Relaxed structures: Im-3m Ta(110) on R-3m Ba3V2O8(01-12)

6 cells of Ta(110) on 1 of Ba3V2O8(01-12), with [1-1-1] along [2-1-10]; the film is strained by +0.8% and −2.9% in the plane and +1.3% along its normal. The learned potential PET-MAD placed the film on the substrate, for up to three pairs of terminations. DFT then relaxed up to 6 Å on each side of the interface, with the rest of the substrate held and the rest of the film rigid, and the same atoms of each slab alone.

The interface (Ba12O32Ta30V8), relaxed in r2SCAN+rVV10:
82
Lattice="5.7508 0 0 0 7.8337 0 0 0 43.2" pbc="T T F"
O 5.738 6.183 6.908
Ba 2.868 5.485 7.477
O 5.718 1.034 7.717
V 5.741 7.279 8.199
O 1.462 3.849 9.008
O 4.288 3.852 9.013
O 1.448 7.022 9.146
Ba 2.883 1.533 9.238
O 4.303 7.007 9.168
V 0 3.64 9.885
O 0.001 2.114 10.644
Ba 2.877 5.387 10.993
O 0 4.824 11.132
O 2.874 0.279 11.564
Ba 0.001 7.557 11.722
O 2.877 3.012 12.062
V 2.875 1.482 12.787
O 1.476 5.928 13.481
O 4.274 5.928 13.481
Ba 0 3.612 13.623
O 1.476 1.297 13.766
O 4.274 1.297 13.766
V 2.875 5.742 14.46
O 2.875 4.199 15.182
Ba 0 7.494 15.473
O 2.875 6.955 15.676
O 0 2.38 16.082
Ba 2.875 1.841 16.285
O 0 5.136 16.576
V 0 3.593 17.298
O 1.399 0.205 17.992
O 4.352 0.205 17.992
Ba 2.875 5.723 18.134
O 1.399 3.407 18.277
O 4.352 3.407 18.277
V 0 0.019 18.971
O 0.021 6.272 19.582
Ba 2.878 1.667 20.127
O 0.013 1.174 20.267
O 2.858 4.335 20.544
Ba 5.742 3.953 20.647
O 2.995 7.088 20.944
V 2.906 5.581 21.734
O 4.345 5.313 22.597
O 1.443 5.437 22.592
Ba 5.668 7.644 22.79
O 4.29 2.084 23.047
O 1.599 1.808 23.223
Ba 0.138 3.801 24.078
V 3.041 1.619 24.168
O 3.404 7.712 24.383
O 2.954 3.167 25.423
Ta 3.59 7.509 26.379
Ta 2.697 4.832 26.731
Ta 0.747 7.504 26.831
Ta 1.557 2.224 26.883
Ta 4.448 2.289 26.869
Ta 5.583 4.984 27.036
Ta 2.654 0.936 29.093
Ta 5.534 0.956 29.133
Ta 3.598 3.592 29.126
Ta 1.688 6.166 29.11
Ta 4.544 6.223 29.146
Ta 0.728 3.551 29.177
Ta 1.704 2.265 31.485
Ta 4.58 2.265 31.485
Ta 2.663 4.876 31.485
Ta 5.538 4.876 31.485
Ta 0.746 7.487 31.485
Ta 3.621 7.487 31.485
Ta 2.666 0.962 33.87
Ta 5.541 0.962 33.87
Ta 0.749 3.574 33.87
Ta 3.624 3.574 33.87
Ta 1.707 6.185 33.87
Ta 4.583 6.185 33.87
Ta 1.711 2.27 36.111
Ta 4.586 2.27 36.111
Ta 2.669 4.881 36.111
Ta 5.545 4.881 36.111
Ta 0.752 7.493 36.111
Ta 3.628 7.493 36.111

The strained slab of Im-3m Ta(110) alone (Ta30), relaxed in r2SCAN+rVV10:
30
Lattice="5.7508 0 0 0 7.8337 0 0 0 22.4" pbc="T T F"
Ta 1.75 2.17 6.601
Ta 4.625 2.17 6.601
Ta 2.707 4.781 6.601
Ta 5.582 4.781 6.601
Ta 0.791 7.392 6.601
Ta 3.666 7.393 6.601
Ta 2.708 0.864 8.863
Ta 5.583 0.864 8.863
Ta 0.791 3.475 8.863
Ta 3.666 3.475 8.863
Ta 1.749 6.087 8.863
Ta 4.625 6.087 8.863
Ta 1.749 2.169 11.2
Ta 4.624 2.169 11.2
Ta 2.708 4.781 11.2
Ta 5.583 4.781 11.2
Ta 0.791 7.392 11.2
Ta 3.666 7.392 11.2
Ta 2.71 0.867 13.585
Ta 5.586 0.867 13.585
Ta 0.793 3.478 13.585
Ta 3.669 3.478 13.585
Ta 1.752 6.089 13.585
Ta 4.627 6.089 13.585
Ta 1.756 2.175 15.826
Ta 4.631 2.175 15.826
Ta 2.714 4.786 15.826
Ta 5.589 4.786 15.826
Ta 0.797 7.397 15.826
Ta 3.672 7.397 15.826
